Relaxed structures from a DFT study of these cases:
- a 2-atom Cu cluster on bare monoclinic ZrO2(-111)
- a single Cu adatom on bare monoclinic ZrO2(-111)
- a 3-atom Cu cluster on bare monoclinic ZrO2(-111)
- a 4-atom Cu cluster on bare monoclinic ZrO2(-111)
- a 5-atom Cu cluster on bare monoclinic ZrO2(-111)
- a 6-atom Cu cluster on bare monoclinic ZrO2(-111)

They can include metastable forms and reference structures, such as a clean host or a free molecule. Learned potentials proposed many of the starting structures, and made any amorphous part.

A slab (Cu4O72Zr36), relaxed in rev-vdW-DF2 with the first 36 atoms held:
112
Lattice="11.9703 0 0 -4.9808 11.1149 0 0 0 27.3" pbc="T T F"
O 8.003 3.232 2
O 2.352 6.937 2
O -3.298 10.642 2
O 10.682 0.442 2.446
O 5.032 4.147 2.446
O -0.619 7.852 2.446
O 4.436 0.532 2.537
O -1.214 4.237 2.537
O 5.106 7.942 2.537
O 8.232 0.659 2.926
Zr 9.528 2.347 2.899
O 2.582 4.364 2.926
Zr 3.877 6.052 2.899
O -3.069 8.069 2.926
Zr -1.773 9.757 2.899
O 1.8 2.027 3.142
O 8.12 5.732 3.142
O 2.47 9.437 3.142
Zr 3.832 2.599 3.155
Zr -1.819 6.304 3.155
Zr 4.501 10.009 3.155
Zr 6.307 0.128 3.431
Zr 0.589 0.353 3.428
Zr 0.657 3.833 3.431
Zr 6.909 4.058 3.428
Zr 6.976 7.538 3.431
Zr 1.258 7.762 3.428
O 5.876 2.143 3.948
O 0.226 5.848 3.948
O 6.546 9.553 3.948
O -0.562 2.257 4.149
O 5.758 5.962 4.149
O 0.108 9.667 4.149
O 8.593 3.098 4.498
O 2.943 6.803 4.498
O -2.708 10.508 4.498
O 3.761 2.951 5.135
O -1.884 6.643 5.151
O 4.437 10.367 5.151
O 6.693 0.193 5.521
O 1.038 3.925 5.515
O 7.366 7.618 5.523
O 6.559 4.013 5.742
O 0.916 7.713 5.745
O 0.241 0.3 5.75
Zr 5.552 2.064 6.065
Zr -0.117 5.766 6.059
Zr 6.201 9.483 6.058
O -1.403 4.173 6.25
O 4.919 7.88 6.216
O 4.26 0.464 6.264
Zr -0.268 2.297 6.311
Zr 6.04 5.996 6.301
Zr 0.395 9.696 6.309
Zr 8.601 3.564 6.54
Zr 2.962 7.308 6.52
Zr -2.693 11.008 6.526
O 9.757 1.714 6.617
O 4.084 5.444 6.61
O -1.579 9.124 6.573
Zr 8.443 0.143 6.797
Zr 2.794 3.833 6.763
Zr -2.849 7.538 6.774
O 1.781 1.888 7.086
O 8.097 5.571 7.105
O 2.451 9.299 7.116
O 7.307 1.973 7.281
O 1.642 5.687 7.326
O -4.013 9.38 7.323
O 4.539 2.991 7.625
O -1.061 6.673 7.692
O 5.236 10.341 7.698
O -0.24 2.806 8.348
O 6.072 6.506 8.356
O 0.358 10.027 8.369
O 8.889 3.623 8.731
O 3.264 7.35 8.682
O -2.389 11.03 8.674
O 8.101 0.041 8.901
O 2.474 3.745 8.888
O -3.195 7.436 8.878
Zr 7.796 5.479 9.329
Zr 1.424 1.83 9.415
Zr 2.039 5.764 9.418
Zr 2.128 9.219 9.384
Zr -3.625 9.444 9.413
O 5.645 1.46 9.519
Zr 7.676 2.04 9.559
Zr 4.497 3.255 9.625
O 6.487 3.859 9.594
O 0.236 0.137 9.685
Zr -1.124 7.006 9.682
Zr 5.189 10.696 9.687
O 0.926 7.579 9.799
O 0.122 5.236 9.919
Zr 5.113 7.225 9.948
Zr -0.576 10.959 9.899
Zr -1.184 3.526 9.97
O 6.449 8.893 9.977
O 9.71 1.601 10.206
O 3.902 5.385 10.318
O -1.761 9.051 10.327
O 3.307 1.717 10.417
O -2.325 5.469 10.364
O 3.979 9.12 10.402
O 0.37 2.658 10.862
O 6.663 6.273 10.909
O 1.054 10.168 10.899
Cu 6.814 0.617 11.729
Cu 7.399 5.127 12.215
Cu 7.654 2.672 12.344
Cu 8.874 4.197 13.678

A slab (Cu5O72Zr36, net moment 1 μB), relaxed in r2SCAN+rVV10 with the first 36 atoms held:
113
Lattice="11.9703 0 0 -4.9808 11.1149 0 0 0 27.3" pbc="T T F"
O 8.003 3.232 2
O 2.352 6.937 2
O -3.298 10.642 2
O 10.682 0.442 2.446
O 5.032 4.147 2.446
O -0.619 7.852 2.446
O 4.436 0.532 2.537
O -1.214 4.237 2.537
O 5.106 7.942 2.537
O 8.232 0.659 2.926
Zr 9.528 2.347 2.899
O 2.582 4.364 2.926
Zr 3.877 6.052 2.899
O -3.069 8.069 2.926
Zr -1.773 9.757 2.899
O 1.8 2.027 3.142
O 8.12 5.732 3.142
O 2.47 9.437 3.142
Zr 3.832 2.599 3.155
Zr -1.819 6.304 3.155
Zr 4.501 10.009 3.155
Zr 6.307 0.128 3.431
Zr 0.589 0.353 3.428
Zr 0.657 3.833 3.431
Zr 6.909 4.058 3.428
Zr 6.976 7.538 3.431
Zr 1.258 7.762 3.428
O 5.876 2.143 3.948
O 0.226 5.848 3.948
O 6.546 9.553 3.948
O -0.562 2.257 4.149
O 5.758 5.962 4.149
O 0.108 9.667 4.149
O 8.593 3.098 4.498
O 2.943 6.803 4.498
O -2.708 10.508 4.498
O 3.777 2.953 5.137
O -1.871 6.674 5.137
O 4.448 10.389 5.132
O 6.695 0.218 5.515
O 1.046 3.917 5.508
O 7.365 7.619 5.51
O 0.245 0.31 5.735
O 6.565 4.013 5.736
O 0.913 7.718 5.74
Zr 5.544 2.066 6.047
Zr -0.109 5.776 6.041
Zr 6.207 9.489 6.065
O 4.254 0.472 6.216
O -1.404 4.181 6.172
O 4.919 7.878 6.17
Zr -0.283 2.29 6.285
Zr 6.045 6.005 6.281
Zr 0.398 9.71 6.307
Zr 8.618 3.62 6.508
Zr 2.972 7.322 6.507
Zr -2.682 11.002 6.52
O 9.748 1.735 6.635
O 4.09 5.43 6.607
O -1.556 9.136 6.614
Zr 2.804 3.844 6.742
Zr 8.466 0.119 6.768
Zr -2.856 7.548 6.758
O 1.783 1.886 7.073
O 8.096 5.608 7.075
O 2.455 9.307 7.067
O 7.297 1.989 7.296
O 1.644 5.688 7.288
O -3.99 9.392 7.271
O 4.565 2.951 7.665
O -1.088 6.629 7.665
O 5.186 10.303 7.665
O -0.213 2.901 8.293
O 6.074 6.554 8.299
O 0.426 10.184 8.334
O 8.908 3.663 8.646
O 3.256 7.344 8.639
O -2.332 11.088 8.718
O 2.468 3.765 8.84
O 8.114 0.076 8.882
O -3.176 7.492 8.867
O 0.179 0.208 9.266
Zr 1.441 1.828 9.285
Zr 7.668 2.091 9.364
Zr 7.749 5.592 9.372
Zr 2.036 5.772 9.364
Zr 2.12 9.242 9.355
Zr -3.577 9.503 9.407
Zr 4.521 3.366 9.635
O 6.543 3.91 9.626
Zr -1.106 6.976 9.64
O 0.917 7.556 9.665
Zr 5.162 10.758 9.705
O 5.739 1.583 9.909
Zr -1.233 3.579 9.865
O 0.135 5.207 9.927
Zr 5.114 7.277 9.896
O 6.438 8.978 9.905
Zr -0.449 10.982 9.995
O -1.589 8.982 10.233
O 9.534 1.733 10.258
O -2.338 5.449 10.343
O 3.916 5.388 10.255
O 3.986 9.143 10.334
O 3.273 1.896 10.44
O 0.254 2.554 10.823
O 6.647 6.4 10.799
O 1.089 10.089 10.818
Cu 6.957 9.708 11.771
Cu -0.102 0.971 11.86
Cu -2.401 9.686 11.9
Cu 2.707 0.938 12.034
Cu -3.764 10.858 13.329

A slab (Cu5O72Zr36, net moment 1 μB), relaxed in r2SCAN+rVV10 with the first 36 atoms held:
113
Lattice="11.9703 0 0 -4.9808 11.1149 0 0 0 27.3" pbc="T T F"
O 8.003 3.232 2
O 2.352 6.937 2
O -3.298 10.642 2
O 10.682 0.442 2.446
O 5.032 4.147 2.446
O -0.619 7.852 2.446
O 4.436 0.532 2.537
O -1.214 4.237 2.537
O 5.106 7.942 2.537
O 8.232 0.659 2.926
Zr 9.528 2.347 2.899
O 2.582 4.364 2.926
Zr 3.877 6.052 2.899
O -3.069 8.069 2.926
Zr -1.773 9.757 2.899
O 1.8 2.027 3.142
O 8.12 5.732 3.142
O 2.47 9.437 3.142
Zr 3.832 2.599 3.155
Zr -1.819 6.304 3.155
Zr 4.501 10.009 3.155
Zr 6.307 0.128 3.431
Zr 0.589 0.353 3.428
Zr 0.657 3.833 3.431
Zr 6.909 4.058 3.428
Zr 6.976 7.538 3.431
Zr 1.258 7.762 3.428
O 5.876 2.143 3.948
O 0.226 5.848 3.948
O 6.546 9.553 3.948
O -0.562 2.257 4.149
O 5.758 5.962 4.149
O 0.108 9.667 4.149
O 8.593 3.098 4.498
O 2.943 6.803 4.498
O -2.708 10.508 4.498
O 3.777 2.975 5.127
O -1.873 6.663 5.142
O 4.447 10.38 5.139
O 6.697 0.206 5.515
O 1.041 3.925 5.509
O 7.366 7.624 5.511
O 0.244 0.303 5.743
O 6.562 4.015 5.736
O 0.918 7.718 5.737
Zr 6.208 9.482 6.043
Zr 5.548 2.076 6.066
Zr -0.113 5.767 6.053
O 4.257 0.465 6.195
O -1.401 4.181 6.212
O 4.911 7.886 6.168
Zr -0.268 2.3 6.303
Zr 6.037 5.996 6.285
Zr 0.393 9.707 6.285
Zr 8.611 3.588 6.529
Zr 2.967 7.318 6.498
Zr -2.679 11.022 6.508
O 9.757 1.727 6.614
O 4.093 5.443 6.631
O -1.561 9.129 6.594
Zr -2.846 7.545 6.75
Zr 8.449 0.159 6.773
Zr 2.804 3.827 6.753
O 1.793 1.891 7.063
O 8.105 5.596 7.071
O 2.45 9.31 7.09
O 7.316 1.987 7.281
O 1.643 5.691 7.302
O -4 9.388 7.301
O 4.495 2.911 7.631
O -1.08 6.653 7.683
O 5.228 10.326 7.666
O -0.201 2.829 8.308
O 6.109 6.619 8.284
O 0.401 10.168 8.324
O 3.244 7.367 8.64
O -2.364 11.039 8.643
O 8.94 3.677 8.695
O 8.117 0.086 8.871
O 2.483 3.778 8.881
O -3.174 7.451 8.863
O 6.458 3.935 9.224
Zr 7.769 5.528 9.282
Zr 2.129 9.254 9.319
Zr 1.441 1.845 9.37
Zr 2.026 5.787 9.373
Zr -3.605 9.47 9.375
Zr 7.667 2.111 9.485
O 0.269 0.146 9.646
Zr 4.499 3.316 9.649
Zr 5.218 10.688 9.641
O 5.705 1.542 9.671
Zr -1.128 7.042 9.662
O 0.9 7.622 9.679
O 0.107 5.291 9.916
Zr 5.095 7.293 9.858
O 6.461 8.925 9.937
Zr -0.555 11 9.874
Zr -1.144 3.572 9.954
O 9.863 1.596 10.066
O 3.901 5.433 10.268
O -1.728 9.082 10.275
O 3.973 9.131 10.333
O 3.315 1.726 10.357
O -2.365 5.52 10.461
O 0.412 2.694 10.815
O 6.598 6.329 10.818
O 1.048 10.146 10.848
Cu 8.626 4.186 11.744
Cu 7.139 0.29 11.766
Cu 8.988 1.746 11.822
Cu 6.293 4.716 11.782
Cu 6.916 2.584 12.314

A slab (Cu5O72Zr36, net moment 1 μB), relaxed in r2SCAN+rVV10 with the first 36 atoms held:
113
Lattice="11.9703 0 0 -4.9808 11.1149 0 0 0 27.3" pbc="T T F"
O 8.003 3.232 2
O 2.352 6.937 2
O -3.298 10.642 2
O 10.682 0.442 2.446
O 5.032 4.147 2.446
O -0.619 7.852 2.446
O 4.436 0.532 2.537
O -1.214 4.237 2.537
O 5.106 7.942 2.537
O 8.232 0.659 2.926
Zr 9.528 2.347 2.899
O 2.582 4.364 2.926
Zr 3.877 6.052 2.899
O -3.069 8.069 2.926
Zr -1.773 9.757 2.899
O 1.8 2.027 3.142
O 8.12 5.732 3.142
O 2.47 9.437 3.142
Zr 3.832 2.599 3.155
Zr -1.819 6.304 3.155
Zr 4.501 10.009 3.155
Zr 6.307 0.128 3.431
Zr 0.589 0.353 3.428
Zr 0.657 3.833 3.431
Zr 6.909 4.058 3.428
Zr 6.976 7.538 3.431
Zr 1.258 7.762 3.428
O 5.876 2.143 3.948
O 0.226 5.848 3.948
O 6.546 9.553 3.948
O -0.562 2.257 4.149
O 5.758 5.962 4.149
O 0.108 9.667 4.149
O 8.593 3.098 4.498
O 2.943 6.803 4.498
O -2.708 10.508 4.498
O 3.776 2.954 5.142
O -1.875 6.671 5.14
O 4.446 10.38 5.128
O 6.69 0.22 5.51
O 1.045 3.918 5.511
O 7.366 7.617 5.516
O 0.243 0.309 5.737
O 6.567 4.013 5.736
O 0.913 7.712 5.743
Zr -0.113 5.776 6.043
Zr 5.536 2.063 6.052
Zr 6.218 9.485 6.065
O 4.25 0.474 6.22
O -1.407 4.179 6.176
O 4.928 7.874 6.204
Zr -0.283 2.29 6.286
Zr 6.043 6 6.286
Zr 0.401 9.708 6.304
Zr 8.617 3.611 6.498
Zr 2.969 7.315 6.508
Zr -2.689 10.996 6.53
O 9.741 1.737 6.625
O 4.086 5.423 6.587
O -1.547 9.136 6.609
Zr 8.452 0.122 6.752
Zr 2.804 3.839 6.752
Zr -2.852 7.567 6.775
O 1.783 1.887 7.075
O 8.098 5.604 7.09
O 2.464 9.299 7.06
O 7.292 1.986 7.301
O 1.649 5.682 7.301
O -3.987 9.396 7.286
O 5.169 10.328 7.632
O 4.572 2.954 7.682
O -1.092 6.625 7.666
O -0.217 2.892 8.291
O 6.045 6.446 8.329
O 0.463 10.219 8.311
O 8.89 3.658 8.64
O 3.278 7.333 8.644
O -2.366 11.087 8.7
O 8.127 0.067 8.877
O 2.473 3.743 8.863
O -3.189 7.487 8.871
O 0.141 0.218 9.263
Zr 1.448 1.818 9.288
Zr 7.775 5.544 9.324
Zr 7.674 2.079 9.374
Zr 2.043 5.762 9.377
Zr 2.103 9.249 9.372
Zr -3.635 9.514 9.488
Zr -1.106 6.975 9.642
Zr 5.163 10.718 9.643
Zr 4.52 3.334 9.662
O 6.553 3.908 9.699
O 0.936 7.547 9.665
O 6.369 8.943 9.664
O 5.752 1.577 9.899
Zr -1.23 3.577 9.862
O 0.135 5.21 9.921
Zr 5.092 7.289 9.877
Zr -0.479 10.979 9.956
O -1.446 9 10.058
O 9.548 1.718 10.265
O -2.35 5.42 10.336
O 3.919 5.375 10.278
O 3.981 9.134 10.358
O 3.287 1.819 10.461
O 0.275 2.622 10.825
O 1.077 10.104 10.817
O 6.697 6.444 10.851
Cu 2.339 0.482 11.776
Cu 0.023 1.031 11.834
Cu 7.805 7.715 11.762
Cu -2.303 9.161 11.821
Cu -4.356 10.004 12.356

A slab (Cu5O72Zr36, net moment 1 μB), relaxed in r2SCAN+rVV10 with the first 36 atoms held:
113
Lattice="11.9703 0 0 -4.9808 11.1149 0 0 0 27.3" pbc="T T F"
O 8.003 3.232 2
O 2.352 6.937 2
O -3.298 10.642 2
O 10.682 0.442 2.446
O 5.032 4.147 2.446
O -0.619 7.852 2.446
O 4.436 0.532 2.537
O -1.214 4.237 2.537
O 5.106 7.942 2.537
O 8.232 0.659 2.926
Zr 9.528 2.347 2.899
O 2.582 4.364 2.926
Zr 3.877 6.052 2.899
O -3.069 8.069 2.926
Zr -1.773 9.757 2.899
O 1.8 2.027 3.142
O 8.12 5.732 3.142
O 2.47 9.437 3.142
Zr 3.832 2.599 3.155
Zr -1.819 6.304 3.155
Zr 4.501 10.009 3.155
Zr 6.307 0.128 3.431
Zr 0.589 0.353 3.428
Zr 0.657 3.833 3.431
Zr 6.909 4.058 3.428
Zr 6.976 7.538 3.431
Zr 1.258 7.762 3.428
O 5.876 2.143 3.948
O 0.226 5.848 3.948
O 6.546 9.553 3.948
O -0.562 2.257 4.149
O 5.758 5.962 4.149
O 0.108 9.667 4.149
O 8.593 3.098 4.498
O 2.943 6.803 4.498
O -2.708 10.508 4.498
O 3.772 2.979 5.123
O -1.868 6.667 5.138
O 4.45 10.389 5.142
O 6.694 0.194 5.511
O 1.041 3.925 5.508
O 7.368 7.624 5.511
O 0.243 0.307 5.737
O 6.564 4.018 5.733
O 0.925 7.723 5.738
Zr 6.205 9.484 6.048
Zr 5.546 2.074 6.066
Zr -0.111 5.769 6.05
O 4.253 0.465 6.192
O -1.404 4.182 6.208
O 4.913 7.888 6.153
Zr -0.267 2.303 6.291
Zr 6.044 5.994 6.291
Zr 0.393 9.707 6.285
Zr 8.606 3.579 6.529
Zr 2.975 7.321 6.497
Zr -2.684 11.027 6.506
O 9.767 1.726 6.626
O 4.101 5.448 6.637
O -1.566 9.137 6.59
Zr -2.846 7.552 6.743
Zr 8.45 0.161 6.773
Zr 2.809 3.829 6.753
O 1.776 1.897 7.07
O 8.124 5.588 7.069
O 2.46 9.317 7.1
O 7.315 1.972 7.247
O 1.652 5.695 7.298
O -4.004 9.398 7.298
O 4.482 2.904 7.622
O -1.07 6.664 7.67
O 5.231 10.326 7.684
O -0.207 2.876 8.306
O 6.133 6.659 8.279
O 0.404 10.157 8.321
O 3.274 7.378 8.64
O -2.375 11.047 8.643
O 8.936 3.628 8.72
O -3.178 7.468 8.849
O 8.147 0.114 8.889
O 2.492 3.781 8.885
O 6.461 3.938 9.114
Zr 7.81 5.521 9.275
Zr 2.14 9.25 9.312
Zr 1.449 1.865 9.38
Zr 2.051 5.795 9.368
Zr -3.613 9.473 9.372
Zr 7.628 2.109 9.493
O 0.245 0.172 9.614
O 5.686 1.517 9.612
Zr 4.521 3.323 9.65
Zr -1.122 7.048 9.646
O 0.924 7.624 9.659
Zr 5.219 10.704 9.661
Zr -1.131 3.613 9.91
O 0.146 5.298 9.922
Zr 5.126 7.274 9.867
Zr -0.574 10.998 9.861
O 6.466 8.942 9.982
O 9.786 1.665 10.274
O 3.923 5.438 10.252
O -2.313 5.501 10.325
O -1.741 9.087 10.266
O 3.985 9.141 10.331
O 3.313 1.731 10.36
O 0.397 2.707 10.808
O 6.628 6.25 10.809
O 1.007 10.106 10.842
Cu 6.414 4.527 11.625
Cu 8.91 1.379 11.918
Cu 7.014 0.052 11.967
Cu 6.822 2.409 12.248
Cu 7.826 1.047 13.941

A slab (Cu5O72Zr36, net moment 1 μB), relaxed in r2SCAN+rVV10 with the first 36 atoms held:
113
Lattice="11.9703 0 0 -4.9808 11.1149 0 0 0 27.3" pbc="T T F"
O 8.003 3.232 2
O 2.352 6.937 2
O -3.298 10.642 2
O 10.682 0.442 2.446
O 5.032 4.147 2.446
O -0.619 7.852 2.446
O 4.436 0.532 2.537
O -1.214 4.237 2.537
O 5.106 7.942 2.537
O 8.232 0.659 2.926
Zr 9.528 2.347 2.899
O 2.582 4.364 2.926
Zr 3.877 6.052 2.899
O -3.069 8.069 2.926
Zr -1.773 9.757 2.899
O 1.8 2.027 3.142
O 8.12 5.732 3.142
O 2.47 9.437 3.142
Zr 3.832 2.599 3.155
Zr -1.819 6.304 3.155
Zr 4.501 10.009 3.155
Zr 6.307 0.128 3.431
Zr 0.589 0.353 3.428
Zr 0.657 3.833 3.431
Zr 6.909 4.058 3.428
Zr 6.976 7.538 3.431
Zr 1.258 7.762 3.428
O 5.876 2.143 3.948
O 0.226 5.848 3.948
O 6.546 9.553 3.948
O -0.562 2.257 4.149
O 5.758 5.962 4.149
O 0.108 9.667 4.149
O 8.593 3.098 4.498
O 2.943 6.803 4.498
O -2.708 10.508 4.498
O 3.78 2.973 5.136
O -1.871 6.688 5.132
O 4.448 10.367 5.137
O 6.697 0.213 5.508
O 1.046 3.914 5.509
O 7.364 7.629 5.516
O 0.244 0.308 5.737
O 6.563 4.014 5.742
O 0.914 7.72 5.735
Zr 5.543 2.071 6.042
Zr 6.215 9.475 6.048
Zr -0.113 5.783 6.068
O 4.245 0.477 6.168
O -1.403 4.173 6.162
O 4.921 7.883 6.211
Zr -0.274 2.301 6.282
Zr 6.049 6.007 6.31
Zr 0.387 9.7 6.286
Zr 8.622 3.619 6.508
Zr 2.968 7.298 6.519
Zr -2.683 11.032 6.509
O 9.745 1.725 6.615
O 4.098 5.431 6.623
O -1.549 9.144 6.64
Zr 8.455 0.14 6.74
Zr 2.794 3.844 6.756
Zr -2.833 7.53 6.767
O 1.779 1.904 7.074
O 8.107 5.604 7.069
O 2.455 9.296 7.073
O 7.297 1.985 7.289
O 1.661 5.688 7.27
O -4.002 9.399 7.298
O 4.561 2.918 7.665
O -1.137 6.591 7.665
O 5.232 10.352 7.667
O -0.24 2.863 8.296
O 6.083 6.495 8.333
O 0.461 10.32 8.292
O 8.913 3.639 8.64
O -2.386 11.072 8.645
O 3.32 7.384 8.721
O 8.119 0.061 8.84
O 2.476 3.79 8.869
O -3.183 7.489 8.885
O 0.846 7.622 9.258
Zr 2.115 9.239 9.284
Zr 1.432 1.892 9.374
Zr 7.69 2.067 9.364
Zr 7.772 5.541 9.358
Zr 2.078 5.799 9.409
Zr -3.628 9.502 9.365
O 0.222 0.211 9.607
Zr 4.548 3.273 9.638
Zr 5.193 10.78 9.634
O 6.567 3.856 9.651
Zr -1.155 7.058 9.706
O 5.791 1.506 9.937
Zr -1.205 3.578 9.891
O 0.121 5.276 9.909
O 6.417 8.998 9.929
Zr -0.562 10.992 9.864
Zr 5.203 7.285 9.996
O 4.068 5.276 10.231
O 3.315 1.744 10.345
O 9.569 1.681 10.254
O -2.331 5.441 10.336
O -1.764 9.146 10.262
O 3.947 9.304 10.439
O 0.327 2.693 10.798
O 6.739 6.382 10.82
O 0.93 9.966 10.822
Cu 0.644 6.006 11.763
Cu 3.263 5.981 11.892
Cu 0.614 8.379 11.855
Cu 3.356 8.345 12.021
Cu 1.897 7.13 13.331

A slab (Cu5O72Zr36, net moment 1 μB), relaxed in r2SCAN+rVV10 with the first 36 atoms held:
113
Lattice="11.9703 0 0 -4.9808 11.1149 0 0 0 27.3" pbc="T T F"
O 8.003 3.232 2
O 2.352 6.937 2
O -3.298 10.642 2
O 10.682 0.442 2.446
O 5.032 4.147 2.446
O -0.619 7.852 2.446
O 4.436 0.532 2.537
O -1.214 4.237 2.537
O 5.106 7.942 2.537
O 8.232 0.659 2.926
Zr 9.528 2.347 2.899
O 2.582 4.364 2.926
Zr 3.877 6.052 2.899
O -3.069 8.069 2.926
Zr -1.773 9.757 2.899
O 1.8 2.027 3.142
O 8.12 5.732 3.142
O 2.47 9.437 3.142
Zr 3.832 2.599 3.155
Zr -1.819 6.304 3.155
Zr 4.501 10.009 3.155
Zr 6.307 0.128 3.431
Zr 0.589 0.353 3.428
Zr 0.657 3.833 3.431
Zr 6.909 4.058 3.428
Zr 6.976 7.538 3.431
Zr 1.258 7.762 3.428
O 5.876 2.143 3.948
O 0.226 5.848 3.948
O 6.546 9.553 3.948
O -0.562 2.257 4.149
O 5.758 5.962 4.149
O 0.108 9.667 4.149
O 8.593 3.098 4.498
O 2.943 6.803 4.498
O -2.708 10.508 4.498
O 3.778 2.972 5.138
O -1.895 6.665 5.13
O 4.443 10.348 5.14
O 6.691 0.206 5.511
O 1.041 3.899 5.512
O 7.37 7.626 5.518
O 0.248 0.3 5.741
O 6.576 4.024 5.748
O 0.912 7.723 5.732
Zr 5.533 2.072 6.044
Zr -0.103 5.775 6.049
Zr 6.222 9.468 6.057
O 4.248 0.477 6.193
O -1.389 4.16 6.234
O 4.921 7.883 6.216
Zr -0.282 2.283 6.285
Zr 6.056 6.014 6.303
Zr 0.384 9.704 6.301
Zr 8.617 3.611 6.514
Zr 2.96 7.291 6.516
Zr -2.687 11.009 6.508
O 9.716 1.715 6.551
O 4.116 5.431 6.615
O -1.564 9.149 6.597
Zr 8.452 0.131 6.737
Zr 2.798 3.858 6.759
Zr -2.835 7.547 6.795
O 1.787 1.9 7.088
O 8.105 5.617 7.132
O 2.438 9.291 7.087
O 7.276 1.968 7.293
O 1.675 5.688 7.255
O -4.006 9.387 7.331
O -1.127 6.642 7.586
O 4.563 2.934 7.671
O 5.241 10.371 7.666
O -0.318 2.588 8.338
O 6.097 6.574 8.33
O 0.391 10.234 8.344
O 8.911 3.561 8.616
O -2.373 11.068 8.636
O 3.264 7.339 8.685
O 8.098 0.048 8.846
O 2.459 3.77 8.863
O -3.037 7.537 9.001
Zr 1.475 1.822 9.322
Zr 2.12 9.212 9.3
Zr 7.662 2.042 9.366
Zr 7.726 5.561 9.402
O 0.819 7.551 9.4
O 0.043 5.074 9.476
Zr 2.061 5.771 9.469
Zr -3.647 9.543 9.473
Zr 4.523 3.328 9.641
O 6.561 3.877 9.619
Zr -1.085 6.739 9.636
Zr 5.173 10.723 9.641
O 0.226 0.21 9.715
Zr -1.274 3.444 9.875
Zr 5.119 7.281 9.937
O 6.419 8.979 9.917
Zr -0.557 11.032 9.941
O 5.776 1.542 9.989
O 4.053 5.321 10.177
O 9.531 1.642 10.303
O 3.308 1.782 10.349
O 3.98 9.2 10.316
O 9.606 5.259 10.352
O 6.673 6.397 10.826
O -2.053 9.697 10.772
O 0.986 9.977 10.842
O 0.4 2.731 10.857
Cu 0.992 4.27 11.806
Cu -1.361 8.286 11.845
Cu 1.039 8.284 11.786
Cu 2.228 6.229 12.167
Cu -0.115 6.362 12.389

A slab (Cu5O72Zr36, net moment 1 μB), relaxed in PBEsol with the first 36 atoms held:
113
Lattice="11.9703 0 0 -4.9808 11.1149 0 0 0 27.3" pbc="T T F"
O 8.003 3.232 2
O 2.352 6.937 2
O -3.298 10.642 2
O 10.682 0.442 2.446
O 5.032 4.147 2.446
O -0.619 7.852 2.446
O 4.436 0.532 2.537
O -1.214 4.237 2.537
O 5.106 7.942 2.537
O 8.232 0.659 2.926
Zr 9.528 2.347 2.899
O 2.582 4.364 2.926
Zr 3.877 6.052 2.899
O -3.069 8.069 2.926
Zr -1.773 9.757 2.899
O 1.8 2.027 3.142
O 8.12 5.732 3.142
O 2.47 9.437 3.142
Zr 3.832 2.599 3.155
Zr -1.819 6.304 3.155
Zr 4.501 10.009 3.155
Zr 6.307 0.128 3.431
Zr 0.589 0.353 3.428
Zr 0.657 3.833 3.431
Zr 6.909 4.058 3.428
Zr 6.976 7.538 3.431
Zr 1.258 7.762 3.428
O 5.876 2.143 3.948
O 0.226 5.848 3.948
O 6.546 9.553 3.948
O -0.562 2.257 4.149
O 5.758 5.962 4.149
O 0.108 9.667 4.149
O 8.593 3.098 4.498
O 2.943 6.803 4.498
O -2.708 10.508 4.498
O 3.773 2.964 5.121
O -1.876 6.653 5.136
O 4.442 10.369 5.133
O 6.692 0.205 5.508
O 1.035 3.922 5.502
O 7.36 7.623 5.504
O 0.245 0.299 5.732
O 6.562 4.011 5.725
O 0.918 7.716 5.727
Zr -0.12 5.759 6.038
Zr 6.202 9.474 6.029
Zr 5.543 2.068 6.052
O 4.253 0.461 6.192
O -1.403 4.176 6.215
O 4.909 7.882 6.172
Zr -0.268 2.298 6.289
Zr 6.038 5.993 6.273
Zr 0.394 9.706 6.274
Zr 8.603 3.582 6.522
Zr 2.96 7.314 6.489
Zr -2.686 11.016 6.499
O 9.753 1.726 6.591
O 4.089 5.443 6.613
O -1.563 9.126 6.581
Zr 2.804 3.829 6.745
Zr -2.847 7.545 6.744
Zr 8.448 0.164 6.767
O 1.788 1.887 7.051
O 8.099 5.592 7.059
O 2.443 9.309 7.081
O 7.312 1.982 7.266
O 1.642 5.688 7.285
O -3.999 9.382 7.286
O 4.493 2.918 7.61
O 5.229 10.339 7.643
O -1.085 6.656 7.662
O -0.21 2.806 8.294
O 6.101 6.601 8.27
O 0.399 10.169 8.308
O 3.232 7.365 8.627
O -2.375 11.034 8.63
O 8.932 3.666 8.677
O -3.181 7.439 8.848
O 8.116 0.085 8.854
O 2.474 3.772 8.861
O 6.45 3.924 9.192
Zr 1.433 1.831 9.346
Zr 7.759 5.514 9.262
Zr 2.021 5.785 9.348
Zr 2.123 9.248 9.298
Zr -3.605 9.463 9.352
Zr 7.656 2.112 9.47
O 0.269 0.132 9.648
O 5.695 1.536 9.642
Zr 4.486 3.309 9.624
Zr -1.135 7.029 9.635
Zr 5.216 10.677 9.614
O 0.892 7.615 9.656
Zr 5.089 7.286 9.831
Zr -0.56 10.995 9.848
Zr -1.143 3.563 9.929
O 0.103 5.286 9.889
O 6.454 8.916 9.898
O 9.873 1.586 10.051
O 3.893 5.426 10.235
O -1.731 9.07 10.239
O 3.311 1.722 10.324
O 3.973 9.126 10.299
O -2.364 5.5 10.436
O 0.41 2.692 10.789
O 6.589 6.332 10.795
O 1.032 10.13 10.825
Cu 7.12 0.276 11.719
Cu 8.616 4.161 11.672
Cu 6.286 4.695 11.699
Cu 8.977 1.716 11.777
Cu 6.899 2.568 12.249
